Relaxed structures: Cmcm HfGe2(010) on Pmc21 AlGaN2(100) [wurtzite (11-20)]

2 cells of HfGe2(010) on 1 of AlGaN2(100), with [10-1] along [001]; the film is strained by +2.4% and −4.3% in the plane and +1.2% along its normal. The learned potential PET-MAD placed the film on the substrate, for up to three pairs of terminations. DFT then relaxed up to 6 Å on each side of the interface, with the rest of the substrate held and the rest of the film rigid, and the same atoms of each slab alone.

The strained slab of Cmcm HfGe2(010) alone (16 Ge and 8 Hf atoms), relaxed in r2SCAN+rVV10:
24
Lattice="5.0877 0 0 0 5.4351 0 0 0 25.6" pbc="T T F"
Ge 3.244 1.458 5.607
Hf 3.243 4.175 6.346
Hf 0.7 1.458 6.438
Ge 0.699 4.175 6.914
Ge 2.097 0.207 8.48
Ge 4.389 2.706 8.479
Hf 4.594 0.016 9.389
Hf 1.891 2.898 9.389
Ge 0.699 1.458 11.546
Ge 3.243 1.455 11.544
Ge 0.699 4.173 11.544
Ge 3.243 4.176 11.546
Hf 1.967 0.101 13.707
Hf 4.511 2.819 13.707
Ge 4.511 0.101 14.448
Ge 1.967 2.819 14.448
Ge 0.696 1.456 16.3
Ge 3.24 4.174 16.3
Hf 3.24 1.457 16.75
Hf 0.696 4.174 16.75
Ge 1.968 0.1 19.046
Ge 4.511 0.107 19.033
Ge 1.967 2.825 19.033
Ge 4.512 2.817 19.046

The interface (12 Al, 12 Ga, 16 Ge, 8 Hf and 24 N atoms), relaxed in r2SCAN+rVV10:
72
Lattice="5.0877 0 0 0 5.4351 0 0 0 46.08" pbc="T T F"
N 0.616 0.947 7.067
N 3.158 4.485 7.067
Ga 2.424 0.736 7.246
Ga 4.968 4.695 7.246
Al 0.004 1.836 8.574
N 3.204 1.845 8.599
N 0.656 3.588 8.6
Al 2.545 3.597 8.573
Ga 2.541 0.906 10.2
N 0.579 0.953 10.176
N 3.122 4.481 10.175
Ga 5.083 4.528 10.2
N 3.194 1.85 11.749
N 0.649 3.585 11.75
Al 5.086 1.818 11.751
Al 2.541 3.617 11.751
N 0.58 0.944 13.319
Ga 2.542 0.915 13.319
N 3.124 4.491 13.319
Ga 5.086 4.52 13.319
Al 0 1.816 14.889
N 3.199 1.854 14.889
N 0.655 3.581 14.889
Al 2.544 3.619 14.889
N 0.58 0.944 16.46
Ga 2.542 0.915 16.46
N 3.124 4.491 16.46
Ga 5.086 4.52 16.46
Al 0 1.816 18.031
N 3.199 1.854 18.031
N 0.655 3.581 18.031
Al 2.544 3.619 18.031
N 0.582 0.94 19.599
Ga 2.54 0.914 19.599
N 3.125 4.493 19.601
Ga 5.084 4.52 19.599
N 3.191 1.847 21.172
Al 5.082 1.819 21.16
N 0.646 3.586 21.172
Al 2.537 3.615 21.165
N 0.586 0.93 22.729
Ga 2.533 0.904 22.749
N 3.126 4.5 22.738
Ga 5.074 4.527 22.749
Al 5.061 1.85 24.229
Al 2.517 3.575 24.243
N 3.207 1.856 24.268
N 0.657 3.578 24.268
Hf 3.131 1.386 26.407
Hf 0.586 4.037 26.403
Ge 0.587 1.295 26.693
Ge 3.119 4.13 26.779
Ge 4.502 0.059 28.739
Ge 1.916 2.738 28.726
Hf 1.954 0.017 29.519
Hf 4.467 2.759 29.517
Ge 0.667 1.403 31.679
Ge 3.21 1.406 31.68
Ge 0.666 4.123 31.68
Ge 3.211 4.12 31.679
Hf 4.479 0.049 33.842
Hf 1.935 2.766 33.842
Ge 1.935 0.049 34.583
Ge 4.479 2.767 34.583
Ge 3.208 1.404 36.435
Ge 0.664 4.121 36.435
Hf 0.663 1.404 36.885
Hf 3.207 4.122 36.885
Ge 4.479 0.047 39.181
Ge 1.935 0.055 39.168
Ge 1.935 2.765 39.181
Ge 4.479 2.773 39.168

The interface (12 Al, 12 Ga, 16 Ge, 8 Hf and 24 N atoms), relaxed in r2SCAN+rVV10:
72
Lattice="5.0877 0 0 0 5.4351 0 0 0 46.08" pbc="T T F"
N 3.234 1.844 7.112
N 0.689 3.591 7.112
Al 4.994 1.993 7.324
Al 2.449 3.441 7.327
Ga 2.554 0.9 8.628
Ga 0.01 4.534 8.63
N 0.597 0.937 8.68
N 3.14 4.497 8.682
N 3.195 1.841 10.246
N 0.65 3.593 10.246
Al 0.003 1.819 10.271
Al 2.546 3.615 10.272
N 0.588 0.94 11.824
Ga 2.547 0.913 11.82
Ga 0.003 4.521 11.82
N 3.132 4.494 11.824
Al 0 1.816 13.389
N 3.199 1.854 13.389
N 0.655 3.581 13.389
Al 2.544 3.619 13.389
N 0.58 0.944 14.96
Ga 2.542 0.915 14.96
N 3.124 4.491 14.96
Ga 5.086 4.52 14.96
Al 0 1.816 16.53
N 3.199 1.854 16.53
N 0.655 3.581 16.53
Al 2.544 3.619 16.53
N 0.58 0.944 18.101
Ga 2.542 0.915 18.101
N 3.124 4.491 18.101
Ga 5.086 4.52 18.101
N 3.195 1.85 19.667
Al 5.085 1.818 19.675
N 0.65 3.586 19.668
Al 2.541 3.618 19.676
Ga 2.533 0.906 21.227
Ga 5.076 4.53 21.229
N 0.578 0.948 21.251
N 3.121 4.489 21.253
Al 5.082 1.838 22.829
N 3.204 1.852 22.774
N 0.652 3.588 22.778
Al 2.529 3.599 22.829
Ga 2.565 0.913 24.316
Ga 0.006 4.526 24.326
N 0.608 0.957 24.369
N 3.128 4.476 24.375
Ge 2.967 4.07 26.345
Ge 0.384 1.273 26.352
Ge 3.008 1.515 26.562
Ge 0.495 3.895 26.557
Hf 1.731 0.037 28.516
Hf 4.272 2.769 28.636
Ge 4.275 0.046 29.347
Ge 1.727 2.759 29.371
Ge 0.464 1.392 31.122
Ge 3.008 4.11 31.122
Hf 3.009 1.394 31.866
Hf 0.465 4.112 31.866
Ge 1.735 0.035 34.028
Ge 4.28 0.032 34.026
Ge 1.736 2.749 34.026
Ge 4.279 2.753 34.028
Hf 0.461 1.392 36.174
Hf 3.005 4.109 36.174
Ge 3.003 1.394 36.911
Ge 0.46 4.112 36.911
Hf 4.274 0.032 38.89
Hf 1.73 2.749 38.89
Ge 1.731 0.031 39.014
Ge 4.274 2.749 39.014

The strained slab of Cmcm HfGe2(010) alone (16 Ge and 8 Hf atoms), relaxed in r2SCAN+rVV10:
24
Lattice="5.0877 0 0 0 5.4351 0 0 0 25.6" pbc="T T F"
Ge 0.437 1.41 6.456
Ge 2.981 1.407 6.461
Ge 0.437 4.125 6.461
Ge 2.981 4.128 6.456
Hf 1.71 0.049 8.766
Hf 4.253 2.767 8.766
Ge 4.254 0.049 9.305
Ge 1.71 2.766 9.305
Ge 0.438 1.408 11.152
Ge 2.982 4.126 11.152
Hf 2.982 1.41 11.896
Hf 0.438 4.127 11.896
Ge 4.253 0.048 14.056
Ge 1.709 0.051 14.058
Ge 1.71 2.765 14.056
Ge 4.253 2.769 14.058
Hf 0.435 1.408 16.204
Hf 2.978 4.125 16.204
Ge 2.977 1.41 16.941
Ge 0.433 4.127 16.941
Hf 4.248 0.047 18.921
Hf 1.704 2.765 18.921
Ge 1.704 0.047 19.044
Ge 4.248 2.765 19.044
